Relaxed surfaces of Ba2Zn5Ge3 (P4mm)

Miller indices refer to the conventional cell with roughly a = 4.5 Å, c = 10.8 Å. A slab's termination, or an adsorbate's site, needn't be the most stable one. Unless it was free, the lattice is the bulk crystal's, which may come from another functional.

A (101) slab (12 Ba, 18 Ge and 30 Zn atoms), relaxed in r2SCAN+rVV10 with the first 24 atoms held:
60
Lattice="8.8578 0 0 0 11.6696 0 0 0 28.1301" pbc="T T F"
Ba 2.214 4.208 12.035
Ba 6.643 4.208 12.035
Ba 0 9.951 11.998
Ba 4.429 9.951 11.998
Zn 2.214 0.827 13.042
Zn 6.643 0.827 13.042
Zn 0 6.654 13.039
Zn 4.429 6.654 13.039
Zn 0 2.082 13.556
Zn 4.429 2.082 13.556
Ge 2.214 7.92 13.558
Ge 6.643 7.92 13.558
Ge 0 4.515 14.555
Ge 4.429 4.515 14.555
Ge 2.214 10.362 14.56
Ge 6.643 10.362 14.56
Zn 2.214 5.814 15.087
Zn 6.643 5.814 15.087
Zn 0 11.656 15.091
Zn 4.429 11.656 15.091
Ba 2.214 2.527 16.133
Ba 6.643 2.527 16.133
Ba 0 8.27 16.095
Ba 4.429 8.27 16.095
Ba 8.838 0.069 7.998
Ba 2.211 6.047 7.999
Zn 2.277 2.549 9.121
Zn 4.475 8.46 9.094
Zn 6.56 2.489 9.198
Zn 8.77 8.357 9.17
Ge 2.189 9.498 9.291
Ge 6.636 9.618 9.333
Zn 8.823 3.655 9.429
Zn 4.453 3.825 9.524
Ge 8.822 6.132 10.333
Ge 4.453 6.237 10.349
Ge 2.236 0.316 10.394
Ge 6.64 0.288 10.467
Zn 4.434 1.618 10.877
Zn 6.667 7.493 10.921
Zn 2.183 7.478 11.028
Zn 0.01 1.594 11.053
Zn 4.451 5.016 17.097
Zn 6.619 10.822 17.115
Zn 8.844 4.988 17.218
Zn 2.22 10.764 17.207
Zn 0.021 0.479 17.659
Zn 4.393 0.532 17.686
Ge 2.19 6.254 17.775
Ge 6.679 6.331 17.815
Ge 0 2.821 18.744
Ge 4.457 2.97 18.775
Ge 2.202 8.652 18.811
Ge 6.62 8.796 18.82
Zn 4.345 9.964 18.838
Zn 0.052 9.928 18.897
Zn 6.738 4.116 19.022
Zn 2.155 4.014 19.059
Ba 6.64 0.774 20.142
Ba 4.41 6.514 20.15

A (205) slab (14 Ba, 21 Ge and 35 Zn atoms), relaxed in r2SCAN+rVV10 with the first 26 atoms held:
70
Lattice="4.4289 0 0 0 30.9295 0 0 0 27.0599" pbc="T T F"
Ba 2.214 29.982 11.65
Ge 2.214 23.918 11.774
Zn 2.214 2.484 11.997
Zn 0 17.949 11.997
Zn 0 27.427 12.201
Ba 0 21.388 12.352
Ge 0 15.384 12.538
Zn 2.214 9.43 12.776
Zn 0 24.895 12.776
Ge 2.214 18.904 12.976
Ba 2.214 12.932 13.196
Ge 2.214 6.868 13.32
Zn 0 0.899 13.543
Zn 2.214 16.364 13.543
Zn 0 10.377 13.747
Ba 0 4.338 13.898
Ge 0 29.263 14.084
Zn 0 7.845 14.322
Zn 2.214 23.309 14.322
Ge 2.214 1.854 14.522
Ba 2.214 26.811 14.742
Ge 2.214 20.747 14.866
Zn 0 14.778 15.089
Zn 2.214 30.243 15.089
Zn 0 24.256 15.293
Ba 0 18.217 15.444
Ge 0 4.86 8.107
Ba 2.214 2.323 8.398
Zn 2.214 29.609 8.458
Zn 2.214 5.619 8.782
Ge 2.214 27.129 8.872
Zn 0 21.007 9.248
Ba 0 24.633 9.178
Zn 0 30.648 9.173
Ge 0 18.539 9.493
Zn 0 28.135 9.519
Ge 2.214 22.168 9.746
Ba 2.214 16.169 9.934
Zn 2.214 12.547 10.003
Ge 2.214 10.075 10.334
Zn 2.214 19.621 10.365
Zn 0 4.046 10.53
Ba 0 7.569 10.622
Zn 0 13.563 10.723
Ge 0 1.533 10.997
Zn 0 11.038 11.088
Zn 2.214 26.438 11.329
Ge 2.214 5.108 11.434
Ge 0 12.169 15.595
Zn 0 21.817 15.69
Zn 2.214 6.123 16.023
Ge 2.214 15.726 16.114
Ge 2.214 3.569 16.512
Ba 2.214 9.709 16.461
Zn 0 7.053 16.626
Zn 2.214 13.188 16.591
Zn 0 28.52 16.776
Ba 0 1.038 17.132
Zn 0 4.626 17.089
Ge 0 25.949 17.29
Zn 2.214 19.983 17.579
Ge 2.214 29.597 17.575
Ba 2.214 23.591 17.924
Zn 2.214 27.112 17.857
Zn 0 20.981 18.009
Ge 2.214 17.437 18.102
Zn 0 11.669 18.245
Zn 0 18.544 18.599
Ba 0 14.915 18.697
Ge 2.214 12.338 19.004
